Relaxed structures from a DFT study of C in place of N at the 180° domain wall on (10-10) in wurtzite AlN

They can include metastable forms and reference structures, such as a clean host or a free molecule. Learned potentials proposed many of the starting structures, and made any amorphous part.

The defect with the wall at one place (Al108CN107, charge -1), relaxed in r2SCAN+rVV10:
216
Lattice="9.6921 0 0 0 9.6836 0 0.0002 1.6141 25.2301" pbc="T T T"
N 2.704 2.332 0.969
Al 4.639 2.332 0.977
N 7.55 2.332 0.97
Al 9.485 2.332 0.977
N 2.704 5.56 0.97
Al 4.639 5.56 0.977
N 7.55 5.56 0.97
Al 9.485 5.56 0.977
N 2.704 8.788 0.969
Al 4.639 8.788 0.976
N 7.55 8.788 0.969
Al 9.485 8.788 0.976
N 0.295 0.718 1.887
Al 2.197 0.718 1.881
N 5.141 0.718 1.888
Al 7.043 0.718 1.881
N 0.295 3.946 1.887
Al 2.197 3.946 1.88
N 5.141 3.946 1.887
Al 7.043 3.946 1.88
N 0.295 7.175 1.886
Al 2.197 7.175 1.88
N 5.141 7.175 1.887
Al 7.043 7.175 1.88
N 2.713 0.718 3.746
N 7.56 0.718 3.746
N 2.713 3.946 3.746
N 7.559 3.945 3.744
N 2.713 7.175 3.746
N 7.559 7.175 3.744
Al 4.617 0.718 3.756
Al 9.464 0.718 3.756
Al 4.617 3.946 3.755
Al 9.464 3.945 3.754
Al 4.617 7.175 3.755
Al 9.464 7.175 3.754
N 0.29 2.332 4.675
Al 2.197 2.332 4.683
N 5.136 2.332 4.676
Al 7.043 2.332 4.682
N 0.291 5.56 4.671
Al 2.197 5.56 4.68
N 5.136 5.56 4.674
Al 7.042 5.56 4.678
N 0.29 8.788 4.675
Al 2.197 8.788 4.683
N 5.136 8.788 4.676
Al 7.043 8.788 4.682
N 2.712 2.332 6.539
Al 4.618 2.331 6.549
N 7.558 2.332 6.537
Al 9.465 2.332 6.548
N 2.713 5.56 6.536
Al 4.617 5.56 6.546
N 7.558 5.56 6.53
Al 9.464 5.56 6.54
N 2.712 8.789 6.539
Al 4.618 8.789 6.549
N 7.558 8.788 6.537
Al 9.465 8.789 6.548
N 0.287 0.718 7.468
Al 2.192 0.718 7.482
N 5.136 0.718 7.468
Al 7.044 0.718 7.482
Al 2.196 3.947 7.478
N 5.134 3.947 7.466
Al 7.04 3.949 7.472
N 0.29 3.95 7.459
N 0.29 7.17 7.459
Al 2.196 7.173 7.478
N 5.134 7.173 7.466
Al 7.04 7.172 7.472
N 2.709 0.718 9.333
Al 4.614 0.718 9.344
N 7.56 0.718 9.335
Al 4.617 3.946 9.345
Al 9.464 3.949 9.333
N 2.714 3.95 9.33
N 7.556 3.953 9.318
N 2.714 7.17 9.33
Al 4.617 7.175 9.345
N 7.556 7.168 9.318
Al 9.464 7.171 9.332
Al 9.469 0.718 9.356
N 0.294 2.353 10.241
N 0.294 8.768 10.241
Al 2.196 2.334 10.278
N 5.129 2.332 10.256
Al 7.031 2.341 10.262
N 0.286 5.56 10.259
Al 2.191 5.56 10.267
N 5.137 5.56 10.267
Al 7.041 5.56 10.264
Al 2.196 8.786 10.278
N 5.129 8.788 10.256
Al 7.03 8.779 10.262
N 2.74 2.329 12.13
N 7.533 2.392 12.093
Al 9.444 2.361 12.131
N 2.718 5.56 12.122
Al 4.613 5.56 12.146
N 7.558 5.56 12.124
Al 9.464 5.56 12.144
N 7.533 8.728 12.093
N 2.74 8.791 12.13
Al 9.444 8.759 12.131
Al 4.649 2.308 12.158
Al 4.649 8.812 12.158
Al 2.218 3.938 13.038
N 0.287 3.973 13.049
Al 7.046 3.955 13.036
N 0.287 7.147 13.049
Al 2.218 7.182 13.038
Al 7.046 7.165 13.036
Al 2.111 10.402 13.038
N 5.216 10.402 13.049
N 5.116 3.954 13.062
N 5.116 7.166 13.062
C 0.123 10.402 13.08
Al 7.277 10.402 13.064
Al 0.382 3.94 14.982
N 2.318 3.944 14.983
Al 5.225 3.945 14.989
N 7.162 3.947 14.983
Al 0.382 7.181 14.982
N 2.318 7.176 14.983
Al 5.225 7.176 14.989
N 7.162 7.173 14.983
Al 0.36 10.402 15.011
N 2.32 10.402 15.006
Al 5.257 10.402 14.961
N 7.17 10.402 15.03
Al 2.826 2.323 15.886
N 4.73 2.333 15.906
Al 7.677 2.335 15.903
N 9.572 2.353 15.947
Al 2.819 5.56 15.884
N 4.723 5.56 15.911
Al 7.674 5.56 15.884
N 9.575 5.56 15.907
Al 2.826 8.797 15.885
N 4.73 8.787 15.906
Al 7.677 8.786 15.903
N 9.573 8.767 15.947
Al 0.407 2.339 17.778
N 2.312 2.335 17.777
Al 5.247 2.332 17.762
N 7.149 2.336 17.782
Al 0.401 5.561 17.765
N 2.305 5.56 17.768
Al 5.249 5.56 17.764
N 7.154 5.56 17.768
Al 0.407 8.782 17.777
N 2.312 8.786 17.777
Al 5.247 8.789 17.762
N 7.149 8.784 17.782
Al 2.824 3.948 18.691
N 4.73 3.948 18.703
Al 7.67 3.948 18.694
N 9.576 3.952 18.713
Al 2.824 7.173 18.691
N 4.73 7.172 18.703
Al 7.67 7.173 18.694
N 9.576 7.169 18.713
Al 2.824 10.402 18.691
N 4.73 10.402 18.703
Al 7.67 10.402 18.692
N 9.577 10.402 18.71
Al 0.4 3.949 20.564
N 2.307 3.948 20.567
Al 5.245 3.947 20.558
N 7.151 3.948 20.568
Al 0.4 7.172 20.564
N 2.307 7.173 20.567
Al 5.245 7.174 20.558
N 7.151 7.173 20.568
Al 0.4 10.402 20.562
N 2.307 10.402 20.567
Al 5.246 10.402 20.558
N 7.152 10.402 20.568
Al 2.825 2.333 21.485
N 4.729 2.333 21.495
Al 7.671 2.333 21.485
N 9.575 2.333 21.498
Al 2.826 5.56 21.486
N 4.729 5.56 21.497
Al 7.671 5.56 21.487
N 9.575 5.56 21.502
Al 2.825 8.788 21.485
N 4.729 8.788 21.495
Al 7.671 8.788 21.485
N 9.575 8.787 21.498
Al 0.4 2.333 23.361
N 2.301 2.333 23.355
Al 5.245 2.333 23.36
N 7.147 2.333 23.355
Al 0.4 5.56 23.363
N 2.302 5.56 23.356
Al 5.245 5.56 23.361
N 7.147 5.56 23.357
Al 0.4 8.788 23.361
N 2.301 8.788 23.355
Al 5.245 8.788 23.36
N 7.147 8.788 23.355
Al 2.804 3.946 24.264
N 4.739 3.946 24.273
Al 7.65 3.946 24.265
N 9.585 3.946 24.274
Al 2.804 7.174 24.265
N 4.739 7.175 24.273
Al 7.65 7.175 24.265
N 9.585 7.175 24.274
Al 2.804 10.402 24.264
N 4.739 10.402 24.272
Al 7.65 10.402 24.264
N 9.585 10.402 24.273

The defect with the wall at one place (Al108CN107, charge -1), relaxed in r2SCAN+rVV10:
216
Lattice="9.6921 0 0 0 9.6836 0 0.0002 1.6141 25.2301" pbc="T T T"
N 2.704 2.332 0.97
Al 4.639 2.332 0.977
N 7.55 2.332 0.97
Al 9.485 2.332 0.977
N 2.704 5.56 0.97
Al 4.639 5.561 0.977
N 7.55 5.56 0.97
Al 9.485 5.56 0.977
N 2.704 8.788 0.969
Al 4.639 8.788 0.977
N 7.55 8.788 0.969
Al 9.485 8.788 0.977
N 0.296 0.718 1.887
Al 2.197 0.719 1.881
N 5.142 0.718 1.888
Al 7.043 0.718 1.881
N 0.296 3.946 1.886
Al 2.197 3.946 1.881
N 5.142 3.946 1.887
Al 7.043 3.946 1.88
N 0.296 7.175 1.886
Al 2.197 7.175 1.881
N 5.142 7.175 1.887
Al 7.043 7.175 1.88
N 2.715 0.718 3.746
N 7.561 0.718 3.746
N 2.715 3.946 3.746
N 7.561 3.946 3.745
N 2.715 7.175 3.746
N 7.561 7.175 3.744
Al 4.619 0.719 3.756
Al 9.465 0.718 3.756
Al 4.619 3.946 3.755
Al 9.465 3.946 3.754
Al 4.619 7.175 3.755
Al 9.465 7.175 3.754
N 0.292 2.332 4.675
Al 2.198 2.332 4.683
N 5.138 2.332 4.676
Al 7.045 2.332 4.682
N 0.292 5.56 4.67
Al 2.199 5.56 4.68
N 5.138 5.56 4.674
Al 7.044 5.56 4.678
N 0.292 8.788 4.675
Al 2.198 8.789 4.683
N 5.138 8.788 4.676
Al 7.045 8.789 4.682
N 2.715 2.332 6.539
Al 4.62 2.332 6.548
N 7.561 2.333 6.537
Al 9.467 2.332 6.548
N 2.715 5.56 6.535
Al 4.62 5.56 6.545
N 7.56 5.56 6.531
Al 9.466 5.56 6.54
N 2.715 8.789 6.539
Al 4.62 8.789 6.548
N 7.561 8.788 6.537
Al 9.467 8.789 6.548
N 0.29 0.718 7.467
Al 2.195 0.719 7.483
N 5.139 0.719 7.468
Al 7.047 0.719 7.482
Al 2.198 3.947 7.478
N 5.137 3.948 7.466
Al 7.043 3.949 7.473
N 0.292 3.95 7.458
N 0.292 7.17 7.459
Al 2.198 7.173 7.478
N 5.137 7.173 7.466
Al 7.043 7.172 7.473
N 2.712 0.719 9.334
Al 4.617 0.719 9.343
N 7.564 0.719 9.333
Al 4.619 3.946 9.343
Al 9.467 3.95 9.332
N 2.717 3.95 9.329
N 7.559 3.953 9.32
N 2.717 7.171 9.329
Al 4.62 7.175 9.343
N 7.559 7.168 9.32
Al 9.467 7.171 9.332
Al 9.474 0.719 9.354
N 0.294 2.353 10.24
N 0.293 8.767 10.241
Al 2.198 2.335 10.284
N 5.138 2.333 10.253
Al 7.04 2.34 10.264
N 0.291 5.56 10.259
Al 2.197 5.56 10.271
N 5.139 5.56 10.268
Al 7.045 5.56 10.269
Al 2.198 8.786 10.284
N 5.138 8.788 10.253
Al 7.04 8.781 10.264
N 2.753 2.342 12.126
Al 4.653 2.322 12.145
Al 9.451 2.341 12.133
N 7.527 2.376 12.104
N 2.717 5.56 12.126
Al 4.618 5.56 12.142
N 7.559 5.56 12.126
Al 9.469 5.561 12.137
N 7.527 8.744 12.105
N 2.753 8.779 12.126
Al 4.653 8.798 12.145
Al 9.451 8.779 12.133
Al 2.196 3.938 13.052
N 0.294 3.971 13.062
N 5.136 3.956 13.078
Al 7.037 3.954 13.057
N 0.294 7.15 13.063
Al 2.196 7.183 13.052
N 5.136 7.165 13.078
Al 7.037 7.167 13.057
C 0.216 10.402 13.071
Al 2.149 10.402 13.061
N 5.198 10.402 13.071
Al 7.156 10.402 13.062
N 2.714 3.946 14.931
Al 4.616 3.947 14.94
N 7.567 3.946 14.929
Al 9.473 3.938 14.931
N 2.713 7.175 14.931
Al 4.615 7.173 14.94
N 7.567 7.175 14.929
Al 9.473 7.184 14.93
N 2.755 10.402 14.945
Al 4.651 10.402 14.929
N 7.531 10.402 14.985
Al 9.449 10.402 14.951
Al 2.212 2.322 15.836
Al 7.059 2.336 15.85
Al 2.206 5.561 15.833
Al 7.068 5.56 15.835
Al 2.212 8.799 15.836
Al 7.058 8.784 15.85
N 0.278 2.344 15.888
N 5.127 2.345 15.863
N 0.275 5.56 15.856
N 5.129 5.56 15.857
N 0.278 8.776 15.888
N 5.127 8.776 15.863
Al 0.385 2.337 17.792
N 2.321 2.333 17.792
Al 5.222 2.335 17.785
N 7.156 2.337 17.797
Al 0.377 5.561 17.781
N 2.312 5.56 17.783
Al 5.229 5.561 17.782
N 7.163 5.56 17.785
Al 0.385 8.784 17.792
N 2.321 8.788 17.793
Al 5.222 8.786 17.785
N 7.156 8.784 17.797
Al 2.821 3.948 18.685
Al 7.669 3.947 18.689
N 4.723 3.951 18.708
N 9.57 3.95 18.714
Al 2.821 7.173 18.685
N 4.723 7.17 18.709
Al 7.669 7.174 18.689
N 9.57 7.17 18.714
Al 2.824 10.402 18.687
N 4.725 10.402 18.708
Al 7.668 10.402 18.686
N 9.57 10.402 18.712
Al 0.4 3.948 20.567
N 2.304 3.948 20.567
Al 5.245 3.948 20.564
N 7.149 3.948 20.568
Al 0.4 7.172 20.567
N 2.304 7.173 20.567
Al 5.245 7.173 20.564
N 7.149 7.173 20.568
Al 0.399 10.402 20.565
N 2.304 10.402 20.568
Al 5.246 10.402 20.564
N 7.15 10.402 20.568
Al 2.822 2.333 21.484
N 4.727 2.333 21.497
Al 7.668 2.333 21.484
N 9.573 2.333 21.499
Al 2.822 5.56 21.485
N 4.727 5.56 21.499
Al 7.668 5.56 21.487
N 9.573 5.56 21.501
Al 2.822 8.788 21.484
N 4.727 8.788 21.497
Al 7.668 8.788 21.484
N 9.573 8.787 21.499
Al 0.399 2.333 23.362
N 2.3 2.333 23.355
Al 5.244 2.333 23.361
N 7.146 2.333 23.355
Al 0.399 5.56 23.363
N 2.3 5.56 23.357
Al 5.244 5.56 23.362
N 7.146 5.56 23.357
Al 0.399 8.788 23.362
N 2.3 8.788 23.355
Al 5.244 8.788 23.361
N 7.146 8.788 23.356
Al 2.803 3.946 24.265
N 4.738 3.946 24.274
Al 7.649 3.946 24.265
N 9.584 3.946 24.274
Al 2.803 7.175 24.265
N 4.737 7.175 24.274
Al 7.649 7.175 24.265
N 9.584 7.175 24.274
Al 2.803 10.402 24.264
N 4.737 10.402 24.273
Al 7.649 10.402 24.264
N 9.584 10.402 24.273
